Relaxed structures from a DFT study of these cases:
- As in place of one Ir atom in the top plane of the Ir(100) surface
- As in place of one Ir atom 1.8 Å below the Ir(100) surface
- As in place of one Ir atom 3.8 Å below the Ir(100) surface

They can include metastable forms, forms that only their symmetry keeps from distorting, and reference structures, such as a clean host or a free molecule. Many lattices were held, and may come from another functional. Learned potentials proposed many of the starting structures, and made any amorphous part.

A slab (1 As and 47 Ir atoms), relaxed in rev-vdW-DF2 with the first 16 atoms held:
48
Lattice="7.7231 0 0 0 7.7231 0 0 0 23.2" pbc="T T F"
Ir 1.931 0 5.5
Ir 5.792 0 5.5
Ir 0 1.931 5.5
Ir 3.862 1.931 5.5
Ir 1.931 3.862 5.5
Ir 5.792 3.862 5.5
Ir 0 5.792 5.5
Ir 3.862 5.792 5.5
Ir 0 0 7.431
Ir 3.862 0 7.431
Ir 1.931 1.931 7.431
Ir 5.792 1.931 7.431
Ir 0 3.862 7.431
Ir 3.862 3.862 7.431
Ir 1.931 5.792 7.431
Ir 5.792 5.792 7.431
Ir 5.792 3.864 9.348
Ir 3.863 5.795 9.35
Ir 7.722 5.795 9.35
Ir 5.792 7.722 9.348
Ir 3.873 1.928 9.36
Ir 7.712 1.928 9.36
Ir 1.931 3.867 9.362
Ir 1.931 7.719 9.362
Ir 0.001 0 11.293
Ir 3.861 0 11.293
Ir 1.931 1.933 11.3
Ir 5.793 1.931 11.287
Ir 0.011 3.864 11.288
Ir 3.851 3.864 11.288
Ir 1.931 5.796 11.293
Ir 5.792 5.787 11.289
Ir 1.931 0.045 13.243
Ir 5.792 0.006 13.203
Ir 1.931 3.821 13.234
Ir 5.793 3.855 13.185
Ir 0.016 5.781 13.212
Ir 3.846 5.781 13.211
Ir 0.029 1.927 13.252
Ir 3.833 1.926 13.252
Ir 5.793 1.92 15.029
Ir 5.792 5.782 15.037
Ir 3.899 7.691 15.029
Ir 7.685 7.691 15.029
Ir 3.897 3.862 15.082
Ir 7.688 3.861 15.083
Ir 1.931 5.825 15.077
As 1.931 3.78 16.507

A slab (1 As and 47 Ir atoms), relaxed in rev-vdW-DF2 with the first 16 atoms held:
48
Lattice="7.7231 0 0 0 7.7231 0 0 0 23.2" pbc="T T F"
Ir 1.931 0 5.5
Ir 5.792 0 5.5
Ir 0 1.931 5.5
Ir 3.862 1.931 5.5
Ir 1.931 3.862 5.5
Ir 5.792 3.862 5.5
Ir 0 5.792 5.5
Ir 3.862 5.792 5.5
Ir 0 0 7.431
Ir 3.862 0 7.431
Ir 1.931 1.931 7.431
Ir 5.792 1.931 7.431
Ir 0 3.862 7.431
Ir 3.862 3.862 7.431
Ir 1.931 5.792 7.431
Ir 5.792 5.792 7.431
Ir 5.792 0 9.349
Ir 0 1.931 9.347
Ir 3.862 1.931 9.347
Ir 0 5.793 9.347
Ir 3.861 5.793 9.347
Ir 1.931 0.001 9.35
Ir 1.931 3.862 9.369
Ir 5.792 3.862 9.35
Ir 3.866 0 11.279
Ir 7.719 0 11.28
Ir 1.931 1.93 11.291
Ir 5.792 1.926 11.279
Ir 3.863 3.862 11.291
Ir 7.721 3.862 11.291
Ir 1.931 5.794 11.291
Ir 5.792 5.797 11.28
Ir 1.931 0 13.219
Ir 5.792 0 13.235
Ir 3.892 1.9 13.217
Ir 7.692 1.901 13.217
Ir 5.791 3.862 13.22
Ir 3.891 5.823 13.217
Ir 7.693 5.822 13.217
As 1.928 3.862 13.438
Ir 3.862 0 15.074
Ir 7.721 0 15.073
Ir 1.93 1.905 15.072
Ir 5.792 1.929 15.074
Ir 3.885 3.862 15.071
Ir 7.696 3.862 15.073
Ir 1.93 5.82 15.073
Ir 5.792 5.794 15.074

A slab (1 As and 47 Ir atoms), relaxed in rev-vdW-DF2 with the first 16 atoms held:
48
Lattice="7.7231 0 0 0 7.7231 0 0 0 23.2" pbc="T T F"
Ir 1.931 0 5.5
Ir 5.792 0 5.5
Ir 0 1.931 5.5
Ir 3.862 1.931 5.5
Ir 1.931 3.862 5.5
Ir 5.792 3.862 5.5
Ir 0 5.792 5.5
Ir 3.862 5.792 5.5
Ir 0 0 7.431
Ir 3.862 0 7.431
Ir 1.931 1.931 7.431
Ir 5.792 1.931 7.431
Ir 0 3.862 7.431
Ir 3.862 3.862 7.431
Ir 1.931 5.792 7.431
Ir 5.792 5.792 7.431
Ir 5.787 0.004 9.338
Ir 3.859 1.935 9.343
Ir 3.863 5.791 9.347
Ir 1.936 0.004 9.353
Ir 7.72 1.923 9.357
Ir 1.935 3.859 9.372
Ir 5.795 3.858 9.358
Ir 0 5.799 9.356
Ir 0 0.005 11.271
Ir 5.793 1.94 11.278
Ir 1.927 1.962 11.302
Ir 0.022 3.868 11.329
Ir 3.847 3.869 11.295
Ir 1.912 5.762 11.278
Ir 5.806 5.79 11.275
Ir 3.864 7.719 11.265
Ir 1.931 0.01 13.163
Ir 5.785 0.004 13.2
Ir 7.707 1.935 13.21
Ir 3.83 1.953 13.185
Ir 5.798 3.855 13.246
Ir 0.001 5.81 13.18
Ir 3.836 5.771 13.157
Ir 1.924 1.938 14.98
Ir 5.737 1.889 15.03
Ir 3.75 3.871 14.959
Ir 1.967 5.85 15.033
Ir 3.863 7.679 15.001
Ir 0.006 0.022 15.08
Ir 5.759 5.767 15.074
As 1.656 3.781 16.476
Ir 7.677 5.539 16.523

A slab (1 As and 47 Ir atoms), relaxed in rev-vdW-DF2 with the first 16 atoms held:
48
Lattice="7.7231 0 0 0 7.7231 0 0 0 23.2" pbc="T T F"
Ir 1.931 0 5.5
Ir 5.792 0 5.5
Ir 0 1.931 5.5
Ir 3.862 1.931 5.5
Ir 1.931 3.862 5.5
Ir 5.792 3.862 5.5
Ir 0 5.792 5.5
Ir 3.862 5.792 5.5
Ir 0 0 7.431
Ir 3.862 0 7.431
Ir 1.931 1.931 7.431
Ir 5.792 1.931 7.431
Ir 0 3.862 7.431
Ir 3.862 3.862 7.431
Ir 1.931 5.792 7.431
Ir 5.792 5.792 7.431
Ir 3.862 1.918 9.347
Ir 1.918 3.861 9.347
Ir 5.805 3.861 9.347
Ir 3.862 5.805 9.347
Ir 1.933 0 9.35
Ir 5.79 0 9.35
Ir 0 1.933 9.35
Ir 0 5.789 9.35
Ir 1.906 1.906 11.298
Ir 5.817 1.905 11.298
Ir 0 3.861 11.301
As 3.862 3.861 11.272
Ir 1.906 5.816 11.298
Ir 5.817 5.816 11.298
Ir 0 7.722 11.296
Ir 3.861 7.722 11.3
Ir 0 1.928 13.254
Ir 3.861 1.93 13.256
Ir 1.931 3.86 13.257
Ir 5.791 3.86 13.255
Ir 0 5.792 13.254
Ir 3.861 5.789 13.255
Ir 1.929 7.722 13.253
Ir 5.793 7.721 13.254
Ir 1.926 1.924 15.089
Ir 5.796 1.925 15.089
Ir 3.861 3.86 15.067
Ir 7.722 3.86 15.076
Ir 1.926 5.795 15.089
Ir 5.796 5.795 15.089
Ir 0 7.721 15.08
Ir 3.861 7.721 15.076
